Relaxed surfaces of IrSi64 (R-3m)

Miller indices refer to the conventional cell with roughly a = 15.5 Å, c = 19.0 Å. A slab's termination, or an adsorbate's site, needn't be the most stable one. Unless it was free, the lattice is the bulk crystal's, which may come from another functional.

A (40-41) slab (4 Ir and 256 Si atoms), relaxed in r2SCAN with the first 100 atoms held:
260
Lattice="15.4272 0 0 -7.7136 25.6717 0 0 0 26.3297" pbc="T T F"
Si 0 0.041 10.608
Si 7.714 2.323 10.907
Si 0 2.36 10.941
Si 3.852 2.381 10.908
Si 11.576 2.381 10.908
Si -1.923 8.743 10.898
Si 1.923 8.743 10.898
Si 5.786 8.728 10.886
Si 9.641 8.728 10.886
Si -3.867 15.142 10.906
Si 3.867 15.142 10.906
Si 0 15.219 10.911
Si 7.714 15.216 10.917
Si -5.774 21.561 10.903
Si -1.957 21.623 10.892
Si 1.957 21.623 10.892
Si 5.774 21.561 10.903
Ir 0 18.674 11.52
Si 5.791 2.934 12.142
Si 9.637 2.934 12.142
Si 3.862 9.296 12.132
Si 7.714 9.317 12.099
Si 11.565 9.296 12.132
Si 0 9.354 12.133
Si -1.957 15.726 12.148
Si 1.957 15.726 12.148
Si 5.774 15.788 12.137
Si 9.654 15.788 12.137
Si 0 22.13 12.129
Si 7.714 22.133 12.123
Si -3.867 22.206 12.135
Si 3.867 22.206 12.135
Si 1.927 2.949 12.155
Si 13.5 2.949 12.155
Si 7.714 11.636 12.432
Si 3.839 11.619 12.528
Si 11.588 11.619 12.528
Si 0 11.683 12.539
Si -3.858 24.526 12.549
Si 0 24.473 12.542
Si 3.858 24.526 12.549
Si 1.927 5.272 12.553
Si 5.794 5.263 12.554
Si 9.633 5.263 12.554
Si 13.5 5.272 12.553
Si -2.021 18.026 12.591
Si 2.021 18.026 12.591
Si 5.783 18.108 12.551
Si 9.644 18.108 12.551
Si 7.714 24.449 12.558
Si 5.692 12.326 13.739
Si 9.735 12.326 13.739
Si 3.856 5.825 13.781
Si 11.572 5.825 13.781
Si 0 5.902 13.772
Si 7.714 5.879 13.788
Si -1.931 12.244 13.779
Si 1.931 12.244 13.779
Si -3.874 18.733 13.802
Si 3.874 18.733 13.802
Si 7.714 18.668 13.79
Si -5.786 25.08 13.777
Si -1.92 25.089 13.775
Si 1.92 25.089 13.775
Si 5.786 25.08 13.777
Si 0 18.716 13.897
Si 1.927 1.731 14.175
Si 5.791 1.745 14.188
Si 9.637 1.745 14.188
Si 13.5 1.731 14.175
Si 3.846 8.145 14.195
Si 11.581 8.145 14.195
Si 0 8.218 14.206
Si 7.714 8.221 14.201
Si -1.94 14.563 14.193
Si 1.94 14.563 14.193
Si 5.757 14.626 14.182
Si 9.671 14.626 14.182
Si 0 21.035 14.231
Si 7.714 20.998 14.197
Si -3.852 21.056 14.198
Si 3.852 21.056 14.198
Ir 7.714 11.677 14.81
Si 0 2.319 15.389
Si 3.852 2.298 15.422
Si 11.576 2.298 15.422
Si 7.714 2.356 15.423
Si 5.757 8.729 15.438
Si 9.671 8.729 15.438
Si -1.94 8.791 15.426
Si 1.94 8.791 15.426
Si 0 15.136 15.413
Si 7.714 15.133 15.418
Si -3.846 15.209 15.424
Si 3.846 15.209 15.424
Si -5.791 21.609 15.432
Si -1.927 21.623 15.444
Si 1.927 21.623 15.444
Si 5.791 21.609 15.432
Si 0 4.638 15.722
Si 2.682 0.443 6.981
Si 12.758 0.479 7.009
Si -0.722 7.047 7.217
Si 4.58 6.952 7.247
Si 8.379 19.834 7.229
Si 1.192 13.403 7.286
Si 8.917 13.388 7.299
Si -1.948 15.871 7.279
Si 5.816 15.922 7.348
Si 3.194 19.862 7.401
Si 9.717 3.074 7.461
Si 7.731 9.393 7.46
Si 11.592 9.493 7.457
Si 0.066 22.316 7.476
Si 5.721 2.958 7.562
Si -3.895 22.243 7.585
Si 4.88 0.865 7.762
Si 10.563 0.988 7.76
Si 1.977 2.542 7.781
Si 13.51 2.566 7.777
Si 0.034 3.785 7.844
Si 6.856 7.33 7.823
Si 12.441 7.418 7.804
Si -1.09 13.821 7.788
Si 6.656 13.842 7.795
Si -4.766 20.165 7.807
Si 0.95 20.25 7.939
Si 1.85 15.427 8.038
Si -0.083 9.033 8.058
Si 3.995 8.979 8.068
Si 9.52 15.424 8.068
Si 3.824 21.941 8.052
Si 7.842 21.852 8.114
Ir 0.027 1.505 8.781
Si 7.73 3.376 8.774
Si 11.618 3.521 8.825
Si 9.652 9.8 8.798
Si 1.959 9.873 8.821
Si -1.996 10.021 8.844
Si 5.919 9.998 8.82
Si -3.802 16.178 8.774
Si 3.933 16.201 8.794
Si -0.135 16.343 8.762
Si 7.596 16.441 8.839
Si -1.901 22.67 8.791
Si 3.837 3.542 8.853
Si 5.843 22.799 8.855
Si -5.719 22.941 8.887
Si 1.89 22.914 8.853
Si -0.02 5.809 9.135
Si -0.238 18.648 9.082
Si 7.716 5.706 9.246
Si 3.875 5.855 9.239
Si 9.588 12.149 9.218
Si 1.883 12.221 9.22
Si -3.932 18.51 9.221
Si 3.829 18.533 9.246
Si 7.715 18.749 9.241
Si 5.797 25.203 9.156
Si -5.77 25.29 9.182
Si 11.595 5.823 9.272
Si -1.928 12.3 9.334
Si 5.782 12.288 9.27
Si -1.942 25.004 9.267
Si 1.966 25.183 9.314
Si 1.912 19.37 10.315
Si 1.907 6.416 10.424
Si -2.067 19.35 10.385
Si 5.752 19.252 10.446
Si 3.843 0.047 10.52
Si 7.697 0.017 10.486
Si 11.637 0.05 10.532
Si -1.882 6.398 10.496
Si 5.786 6.389 10.503
Si 9.636 6.409 10.462
Si 3.832 12.827 10.459
Si 11.503 12.833 10.465
Si 0.022 12.864 10.544
Si 7.736 12.892 10.498
Si 9.62 19.233 10.51
Si 3.845 4.632 15.809
Si 11.636 4.629 15.8
Si 7.697 4.663 15.844
Si 1.93 11.117 15.827
Si -0.007 17.46 15.832
Si 7.712 17.488 15.796
Si -1.935 23.962 15.821
Si 5.828 23.952 15.825
Si 5.663 11.007 15.939
Si -1.946 11.107 15.884
Si -3.849 17.527 15.874
Si 3.818 17.516 15.872
Si -5.814 23.935 15.908
Si 1.915 23.941 15.867
Si 9.65 10.991 16
Si 9.679 5.174 17.017
Si 1.945 5.058 17.147
Si 5.772 5.345 17.064
Si 0.024 11.605 17.09
Si 3.819 11.842 17.121
Si 11.569 11.82 17.097
Si -1.898 18.043 17.093
Si 5.805 18.022 17.051
Si 1.904 18.216 17.096
Si 9.63 18.167 17.078
Si -3.845 24.494 17.09
Si 3.88 24.51 17.052
Si -0.008 24.631 17.085
Si 13.512 5.146 17.174
Si 7.515 11.7 17.247
Si 7.683 24.532 17.201
Si 1.997 7.405 17.442
Si 3.836 1.137 17.476
Si 11.62 1.143 17.501
Ir 0.026 3.17 17.549
Si 9.608 7.445 17.479
Si -1.864 7.549 17.476
Si 5.829 7.679 17.541
Si 0.091 13.914 17.487
Si -3.926 14.162 17.538
Si 5.661 20.321 17.463
Si -1.845 20.352 17.487
Si -5.797 20.503 17.531
Si 7.72 1.293 17.553
Si 7.792 13.993 17.556
Si 3.771 14.184 17.557
Si 1.897 20.562 17.552
Si 0.134 8.5 18.21
Si 11.548 8.41 18.279
Si -1.828 14.947 18.252
Si 5.854 15.007 18.293
Si 7.567 21.305 18.282
Si -3.747 21.389 18.27
Si 8.679 10.08 18.394
Si 0.033 0.889 18.488
Si 1.974 2.133 18.549
Si 2.955 10.196 18.531
Si 1.031 16.597 18.52
Si 8.728 16.607 18.549
Si 4.706 22.898 18.521
Si -0.885 23.007 18.509
Si 13.509 2.106 18.55
Si 10.564 3.697 18.568
Si 4.882 3.807 18.565
Si 3.827 8.117 18.724
Si 9.716 1.611 18.848
Si 5.718 1.713 18.775
Si 7.788 8.02 18.879
Si 10.916 10.485 18.935
Si 1.864 14.517 18.94
Si 3.85 20.823 18.902
Si -0.04 20.933 18.881
Si 9.613 14.549 18.951
Si 0.675 10.516 19.104
Si -1.239 16.968 19.107
Si 6.449 17.033 19.123
Si 6.965 23.301 19.124
Si -3.158 23.417 19.1
Si 2.683 4.231 19.348
Si 12.76 4.193 19.318
